Relaxed structures: RaHfO3

In RaHfO3, one Ra atom in 8 was replaced by K or Sr. All runs used one cell of 40 atoms, in which the atoms and the lattice relaxed.

K substituting for Ra in RaHfO3 (Pm-3m), 1 in 8, relaxed in r2SCAN (VASP):
{"group": "Pm-3m", "cell": {"a": 8.396}, "sites": [["Hf", "8g", 0.248, 0.248, 0.248], ["K", "1a", 0, 0, 0], ["O", "12i", 0, 0.2519, 0.2519], ["O", "12j", 0.25, 0.25, 0.5], ["Ra", "1b", 0.5, 0.5, 0.5], ["Ra", "3c", 0, 0.5, 0.5], ["Ra", "3d", 0, 0, 0.5]]}

K substituting for Ra in RaHfO3 (Pm-3m), 1 in 8, relaxed in PBEsol (VASP):
{"group": "Pm-3m", "cell": {"a": 8.361}, "sites": [["Hf", "8g", 0.2483, 0.2483, 0.2483], ["K", "1a", 0, 0, 0], ["O", "12i", 0, 0.2526, 0.2526], ["O", "12j", 0.2501, 0.2501, 0.5], ["Ra", "1b", 0.5, 0.5, 0.5], ["Ra", "3c", 0, 0.5, 0.5], ["Ra", "3d", 0, 0, 0.5]]}

Sr substituting for Ra in RaHfO3 (Pm-3m), 1 in 8, relaxed in r2SCAN (VASP):
{"group": "Pm-3m", "cell": {"a": 8.385}, "sites": [["Hf", "8g", 0.2486, 0.2486, 0.2486], ["O", "12i", 0, 0.2465, 0.2465], ["O", "12j", 0.2489, 0.2489, 0.5], ["Ra", "1b", 0.5, 0.5, 0.5], ["Ra", "3c", 0, 0.5, 0.5], ["Ra", "3d", 0, 0, 0.5], ["Sr", "1a", 0, 0, 0]]}

Sr substituting for Ra in RaHfO3 (Pm-3m), 1 in 8, relaxed in PBEsol (VASP):
{"group": "Pm-3m", "cell": {"a": 8.349}, "sites": [["Hf", "8g", 0.2488, 0.2488, 0.2488], ["O", "12i", 0, 0.2467, 0.2467], ["O", "12j", 0.249, 0.249, 0.5], ["Ra", "1b", 0.5, 0.5, 0.5], ["Ra", "3c", 0, 0.5, 0.5], ["Ra", "3d", 0, 0, 0.5], ["Sr", "1a", 0, 0, 0]]}
